Relaxed structures: R-3m CaCN2(01-12) on P42/n Ag4SiO4(111)

4 cells of CaCN2(01-12) on 1 of Ag4SiO4(111), with [4-1-3-1] along [01-1]; the film is strained by −2.8% and −4.3% in the plane and +3.6% along its normal. The learned potential PET-MAD placed the film on the substrate, for up to three pairs of terminations. DFT then relaxed up to 6 Å on each side of the interface, with the rest of the substrate held and the rest of the film rigid, and the same atoms of each slab alone.

The interface (56 Ag, 28 C, 28 Ca, 56 N, 56 O and 14 Si atoms), relaxed in r2SCAN+rVV10:
238
Lattice="8.7504 0 0 -2.4989 8.386 0 0 0 57.6" pbc="T T F"
O 5.314 0.776 6.527
Ag 3.445 0.175 6.972
O 7.308 2.496 7.14
O 4.784 3.377 7.139
Ag 0.129 1.169 7.368
Si 5.727 2.068 7.411
O -0.975 7.999 7.505
Ag 2.669 2.807 7.622
Ag 5.302 5.147 8.171
Ag -0.758 4.132 8.254
Ag 2.081 6.796 8.844
O 5.639 1.649 9.028
Si -1.166 7.322 8.998
O -0.208 5.983 9.088
O 6.025 6.887 9.211
Ag 4.436 8.331 9.296
Ag 3.792 0.92 9.836
O 2.537 3.102 9.823
O 1.819 0.023 10.124
Ag 0.637 2.369 10.341
O 4.678 4.578 10.575
O 2.209 5.555 10.721
Ag 6.277 3.207 10.805
Si 3.112 4.209 10.87
O 7.615 1.556 11.109
Ag -0.215 5.244 11.18
Ag 5.456 6.188 11.708
Ag 2.694 7.342 11.732
Ag -0.364 8.21 12.236
O 3.043 3.582 12.383
Si 7.497 0.935 12.611
Ag 4.317 1.89 12.695
O 5.909 7.968 12.745
O 5.94 0.553 12.942
Ag 1.298 2.724 13.222
O 0.056 4.939 13.303
O 8.063 2.055 13.662
Ag 6.821 4.269 13.743
O 2.179 6.441 14.023
O -0.289 7.412 14.221
Ag 3.803 5.104 14.27
Si 0.623 6.059 14.354
O 5.076 3.412 14.582
Ag 5.984 7.17 14.729
Ag 2.655 0.852 15.195
Ag 2.965 8.004 15.256
Ag -0.364 1.687 15.722
O 0.544 5.444 15.869
Si 4.998 2.797 16.097
O 5.909 1.445 16.23
Ag 1.818 3.753 16.181
O 3.441 2.416 16.428
Ag -1.201 4.587 16.708
O 6.308 6.802 16.79
O 5.564 3.917 17.148
Ag 4.323 6.132 17.229
O -0.32 8.304 17.509
O 8.461 0.889 17.707
Ag 1.304 6.966 17.756
Si -1.876 7.922 17.84
O 2.578 5.275 18.068
Ag 5.984 0.647 18.215
Ag 2.965 1.481 18.742
Ag 0.156 2.715 18.681
Ag 5.888 3.549 19.208
O -1.955 7.307 19.355
Si 2.499 4.66 19.583
O 3.41 3.308 19.716
Ag -0.681 5.616 19.667
O 0.942 4.279 19.914
Ag 5.05 6.45 20.194
O 6.308 0.279 20.275
O 3.065 5.78 20.633
Ag 1.824 7.995 20.715
O -0.32 1.78 20.995
Ag 1.304 0.443 21.242
O 5.963 2.751 21.192
Si 6.874 1.399 21.326
O 0.079 7.138 21.554
Ag 3.485 2.51 21.701
Ag 0.466 3.344 22.228
Ag 6.408 4.578 22.167
Ag 3.389 5.412 22.693
O 6.795 0.784 22.841
Si 0 6.523 23.069
O 0.912 5.17 23.202
Ag 5.57 7.478 23.153
O -1.557 6.141 23.4
Ag 2.551 8.313 23.68
O 3.809 2.142 23.761
O 0.566 7.643 24.119
Ag 1.824 1.472 24.201
O 5.932 3.643 24.481
Ag 7.555 2.306 24.728
O 3.464 4.614 24.678
Si 4.375 3.262 24.812
O 0.079 0.615 25.04
Ag 0.986 4.373 25.187
Ag 6.715 5.251 25.664
Ag 3.905 6.4 25.717
Ag 0.849 7.308 26.218
O 4.25 2.632 26.306
Ag 5.501 0.863 26.552
Si 6.251 8.373 26.555
O -1.562 7.046 26.686
O 4.703 7.986 26.872
Ag 2.52 1.768 27.121
O 1.44 4.182 27.32
Ag -0.554 3.363 27.474
O 0.557 1.098 27.62
Ag 5.076 4.278 27.932
O 6.373 2.446 28.09
O 3.468 5.716 28.182
O 0.91 6.616 28.279
Si 1.907 5.32 28.405
Ag -1.436 5.902 28.594
Ag 3.902 0.002 29.387
Ag 4.251 7.383 29.355
Ag 0.978 1.107 29.692
Si 6.295 2.142 29.693
Ag 3.131 3.062 29.752
O 1.759 4.713 29.945
O 7.25 0.923 30.215
O 4.754 1.821 30.174
Ag -0.22 4.122 30.295
O 6.588 3.538 30.474
N 1.738 7.585 31.724
N 1.386 1.227 31.757
N 4.603 5.457 31.752
C 2.082 2.108 32.291
Ca 2.327 5.339 32.263
C 4.866 0.005 32.407
Ca 5.223 3.2 32.408
C 5.287 6.255 32.368
Ca 7.823 0.934 32.517
Ca -0.461 7.436 32.595
N 2.751 2.951 32.854
N 0.061 5.216 32.914
C -0.603 4.17 32.983
N 5.979 7.071 32.989
N 5.493 0.811 33.084
N 7.506 3.156 33.057
N 2.531 5.535 34.74
N 5.215 3.455 34.885
N -0.304 7.62 34.925
N 8.2 1.165 34.986
Ca 2.957 3.245 35.401
Ca 0.218 5.324 35.434
C 3.143 6.374 35.394
C 2.841 0.106 35.494
Ca 5.834 1.174 35.453
C 0.052 2.091 35.505
C 5.927 4.256 35.471
Ca 6.098 7.314 35.455
N 0.658 3.028 36.019
N 3.755 7.215 36.043
N 3.489 0.979 36.051
N 6.649 5.061 36.05
N 6.057 1.485 37.846
N 3.245 3.582 37.846
N 0.432 5.678 37.846
N 6.37 7.775 37.846
C 0.793 0.225 38.437
Ca 3.761 1.273 38.437
C 6.731 2.321 38.437
Ca 0.948 3.37 38.437
C 3.919 4.418 38.437
Ca 6.886 5.466 38.437
C 1.107 6.514 38.437
Ca 4.074 7.563 38.437
N 1.466 1.061 39.03
N 7.404 3.157 39.03
N 4.591 5.254 39.03
N 1.779 7.35 39.03
N 3.925 1.559 40.869
N 1.112 3.656 40.869
N -1.7 5.752 40.869
N 4.238 7.849 40.869
C 7.411 0.299 41.46
Ca 1.628 1.347 41.46
C 4.599 2.395 41.46
Ca 7.566 3.444 41.46
C 1.786 4.492 41.46
Ca 4.754 5.54 41.46
C -1.026 6.588 41.46
Ca 1.941 7.637 41.46
N 8.084 1.135 42.054
N 5.271 3.231 42.054
N 2.459 5.327 42.054
N -0.353 7.424 42.054
N 1.792 1.633 43.893
N -1.02 3.73 43.893
N 4.918 5.826 43.893
N 2.105 7.923 43.893
C 5.279 0.373 44.484
Ca 8.246 1.421 44.483
C 2.466 2.469 44.484
Ca 5.434 3.518 44.483
C -0.346 4.566 44.484
Ca 2.621 5.614 44.483
C 5.592 6.662 44.484
Ca -0.191 7.711 44.483
N 5.951 1.208 45.077
N 3.139 3.305 45.077
N 0.326 5.401 45.077
N 6.264 7.498 45.077
N -0.215 1.768 46.883
N 5.723 3.865 46.883
N 2.911 5.961 46.883
N 0.098 8.058 46.883
C 3.235 0.53 47.475
Ca 6.211 1.586 47.513
C 0.423 2.626 47.475
Ca 3.399 3.682 47.513
C 6.361 4.723 47.475
Ca 0.586 5.779 47.513
C 3.549 6.819 47.475
Ca -2.226 7.875 47.513
N 3.875 1.386 48.068
N 1.063 3.482 48.068
N 7.001 5.579 48.068
N 4.189 7.675 48.068
N 6.441 1.89 49.97
N 3.628 3.986 49.97
N 0.816 6.083 49.97
N -1.996 8.179 49.97
Ca 4.095 1.678 50.432
Ca 1.282 3.774 50.432
Ca -1.53 5.871 50.432
Ca 4.408 7.967 50.432
C 1.17 0.687 50.507
C 7.108 2.784 50.507
C 4.296 4.88 50.507
C 1.483 6.977 50.507
N 1.824 1.564 51.033
N -0.989 3.661 51.033
N 4.949 5.757 51.033
N 2.137 7.854 51.033

The strained slab of R-3m CaCN2(01-12) alone (28 C, 28 Ca and 56 N atoms), relaxed in r2SCAN+rVV10:
112
Lattice="8.7504 0 0 -2.4989 8.386 0 0 0 33.6" pbc="T T F"
N 1.434 1.126 7.264
N 7.372 3.222 7.263
N 4.56 5.319 7.264
N 1.747 7.415 7.264
Ca 7.915 1.017 7.836
C 2.09 2.006 7.786
Ca 5.103 3.113 7.836
C -0.722 4.103 7.786
Ca 2.291 5.21 7.836
C 5.216 6.199 7.786
Ca -0.522 7.306 7.836
C 2.404 8.296 7.786
N 5.572 0.808 8.313
N 2.76 2.904 8.313
N -0.052 5.001 8.313
N 5.886 7.097 8.313
N 8.122 1.294 10.201
N 5.31 3.39 10.201
N 2.498 5.487 10.201
N -0.315 7.583 10.201
C 2.826 0.056 10.794
Ca 5.789 1.097 10.76
C 0.014 2.153 10.794
Ca 2.977 3.194 10.76
C 5.952 4.249 10.794
Ca 0.165 5.29 10.76
C 3.14 6.346 10.794
Ca 6.103 7.387 10.76
N 3.468 0.915 11.385
N 0.656 3.011 11.385
N 6.594 5.108 11.385
N 3.781 7.205 11.385
N 6.052 1.481 13.185
N 3.24 3.577 13.185
N 0.427 5.674 13.185
N 6.365 7.77 13.185
C 0.788 0.22 13.777
Ca 3.755 1.269 13.776
C 6.726 2.317 13.777
Ca 0.943 3.365 13.776
C 3.914 4.413 13.777
Ca 6.881 5.462 13.776
C 1.101 6.51 13.777
Ca 4.069 7.558 13.776
N 1.461 1.056 14.37
N 7.399 3.153 14.37
N 4.586 5.249 14.37
N 1.774 7.346 14.37
N 3.919 1.555 16.209
N 1.107 3.651 16.209
N -1.705 5.748 16.209
N 4.233 7.844 16.209
C 7.406 0.294 16.8
Ca 1.623 1.343 16.8
C 4.594 2.391 16.8
Ca 7.561 3.439 16.8
C 1.781 4.487 16.8
Ca 4.749 5.536 16.8
C -1.031 6.584 16.8
Ca 1.936 7.632 16.8
N 8.078 1.13 17.393
N 5.266 3.227 17.393
N 2.454 5.323 17.393
N -0.359 7.42 17.393
N 1.787 1.629 19.232
N -1.025 3.725 19.232
N 4.913 5.822 19.232
N 2.1 7.918 19.232
C 5.273 0.368 19.823
Ca 8.241 1.417 19.823
C 2.461 2.465 19.823
Ca 5.429 3.513 19.823
C -0.351 4.561 19.823
Ca 2.616 5.61 19.823
C 5.587 6.658 19.823
Ca -0.196 7.706 19.823
N 5.946 1.204 20.416
N 3.134 3.3 20.416
N 0.321 5.397 20.416
N 6.259 7.494 20.416
N -0.22 1.764 22.222
N 5.718 3.86 22.222
N 2.906 5.957 22.222
N 0.093 8.053 22.222
C 3.23 0.525 22.814
C 0.418 2.622 22.814
C 6.356 4.718 22.814
C 3.544 6.815 22.814
Ca 6.206 1.581 22.852
Ca 3.394 3.678 22.852
Ca 0.581 5.774 22.852
Ca -2.231 7.871 22.852
N 3.87 1.381 23.407
N 1.058 3.478 23.407
N 6.996 5.574 23.407
N 4.184 7.671 23.407
N 6.436 1.885 25.31
N 3.623 3.982 25.31
N 0.811 6.078 25.31
N -2.001 8.175 25.31
C 1.165 0.683 25.846
Ca 4.09 1.673 25.771
C 7.103 2.779 25.846
Ca 1.277 3.77 25.771
C 4.291 4.876 25.846
Ca -1.535 5.866 25.771
C 1.478 6.972 25.846
Ca 4.403 7.963 25.771
N 1.819 1.56 26.372
N -0.994 3.656 26.372
N 4.944 5.753 26.372
N 2.132 7.849 26.372
